Relaxed structures from a DFT study of cyclo[CH2CH2CHCHCH] adsorbed on Rh(111)

They can include metastable forms and reference structures, such as a clean host or a free molecule. Learned potentials proposed many of the starting structures, and made any amorphous part.

A slab (C5H7Rh64), relaxed in rev-vdW-DF2 with the first 32 atoms held:
76
Lattice="10.7803 0 0 -5.3901 9.336 0 0 0 25" pbc="T T F"
Rh 0 1.556 6
Rh 2.695 1.556 6
Rh 5.39 1.556 6
Rh 8.085 1.556 6
Rh -1.347 3.89 6
Rh 1.347 3.89 6
Rh 4.043 3.89 6
Rh 6.738 3.89 6
Rh -2.695 6.224 6
Rh 0 6.224 6
Rh 2.695 6.224 6
Rh 5.39 6.224 6
Rh -4.043 8.558 6
Rh -1.348 8.558 6
Rh 1.348 8.558 6
Rh 4.043 8.558 6
Rh 1.347 0.778 8.2
Rh 4.043 0.778 8.2
Rh 6.738 0.778 8.2
Rh 9.433 0.778 8.2
Rh 0 3.112 8.2
Rh 2.695 3.112 8.2
Rh 5.39 3.112 8.2
Rh 8.085 3.112 8.2
Rh -1.347 5.446 8.2
Rh 1.347 5.446 8.2
Rh 4.043 5.446 8.2
Rh 6.738 5.446 8.2
Rh -2.695 7.78 8.2
Rh 0 7.78 8.2
Rh 2.695 7.78 8.2
Rh 5.39 7.78 8.2
Rh -0.003 0.021 10.383
Rh 2.683 0.007 10.361
Rh 5.385 0.006 10.361
Rh 8.085 0.006 10.362
Rh -1.343 2.336 10.37
Rh 1.33 2.344 10.383
Rh 4.024 2.337 10.373
Rh 6.737 2.337 10.363
Rh -2.68 4.658 10.381
Rh -0.001 4.668 10.369
Rh 2.668 4.655 10.399
Rh 5.382 4.67 10.365
Rh -1.351 7.003 10.358
Rh 1.345 7.003 10.359
Rh 4.038 7.004 10.363
Rh 6.731 7.007 10.36
Rh 2.715 1.546 12.533
Rh 8.065 1.549 12.525
Rh 5.395 1.564 12.529
Rh 4.054 3.901 12.533
Rh 6.727 3.895 12.531
Rh -2.71 6.24 12.528
Rh 2.7 6.249 12.528
Rh 5.384 6.229 12.53
Rh -0.012 6.269 12.513
Rh -4.049 8.541 12.521
Rh -1.349 8.56 12.522
Rh 1.341 8.569 12.527
Rh 4.031 8.562 12.529
Rh 0.017 1.531 12.63
Rh -1.386 3.918 12.555
Rh 1.356 3.936 12.672
H 2.359 1.201 14.547
C 0.041 3.338 14.521
H -0.966 3.8 14.641
C 0.247 1.903 14.7
C 1.25 4.072 14.796
H 1.198 5.127 15.08
H -0.564 1.323 15.155
C 1.66 1.727 15.263
H 3.245 3.285 15.32
C 2.18 3.151 15.566
H 1.667 1.063 16.142
H 2.064 3.374 16.644

A slab (C5H7Rh64), relaxed in rev-vdW-DF2 with the first 32 atoms held:
76
Lattice="10.7803 0 0 -5.3901 9.336 0 0 0 25" pbc="T T F"
Rh 0 1.556 6
Rh 2.695 1.556 6
Rh 5.39 1.556 6
Rh 8.085 1.556 6
Rh -1.347 3.89 6
Rh 1.347 3.89 6
Rh 4.043 3.89 6
Rh 6.738 3.89 6
Rh -2.695 6.224 6
Rh 0 6.224 6
Rh 2.695 6.224 6
Rh 5.39 6.224 6
Rh -4.043 8.558 6
Rh -1.348 8.558 6
Rh 1.348 8.558 6
Rh 4.043 8.558 6
Rh 1.347 0.778 8.2
Rh 4.043 0.778 8.2
Rh 6.738 0.778 8.2
Rh 9.433 0.778 8.2
Rh 0 3.112 8.2
Rh 2.695 3.112 8.2
Rh 5.39 3.112 8.2
Rh 8.085 3.112 8.2
Rh -1.347 5.446 8.2
Rh 1.347 5.446 8.2
Rh 4.043 5.446 8.2
Rh 6.738 5.446 8.2
Rh -2.695 7.78 8.2
Rh 0 7.78 8.2
Rh 2.695 7.78 8.2
Rh 5.39 7.78 8.2
Rh 0.002 0.005 10.36
Rh 2.701 0.012 10.386
Rh 5.38 0.001 10.367
Rh 8.075 0.002 10.359
Rh 1.36 2.324 10.385
Rh 4.032 2.33 10.369
Rh 6.713 2.327 10.382
Rh 9.43 2.336 10.36
Rh -0.008 4.671 10.366
Rh 2.688 4.665 10.361
Rh 5.381 4.666 10.363
Rh 8.079 4.675 10.364
Rh -4.043 7.016 10.373
Rh -1.356 7.032 10.398
Rh 1.337 7.004 10.359
Rh 4.039 7.004 10.361
Rh -0.034 1.57 12.522
Rh 5.408 1.572 12.549
Rh 8.083 1.561 12.527
Rh -1.358 3.892 12.53
Rh 1.336 3.901 12.531
Rh 4.025 3.909 12.522
Rh 6.731 3.894 12.532
Rh -2.711 6.21 12.53
Rh 0.004 6.208 12.529
Rh 2.691 6.224 12.526
Rh 5.377 6.215 12.53
Rh -4.083 8.549 12.531
Rh 1.371 8.545 12.515
Rh 4.026 8.559 12.521
Rh 2.65 1.555 12.641
Rh -1.329 8.52 12.667
C 4.151 0.676 14.534
H -4.23 9.028 14.546
C 2.801 1.191 14.72
H 5.045 1.327 14.655
C -1.187 8.592 14.789
H -0.239 8.129 15.079
H 2.68 2.182 15.17
C 1.958 0.038 15.269
H -2.846 7.23 15.315
C -2.443 8.224 15.563
H 1.372 0.345 16.15
H -2.187 8.213 16.64
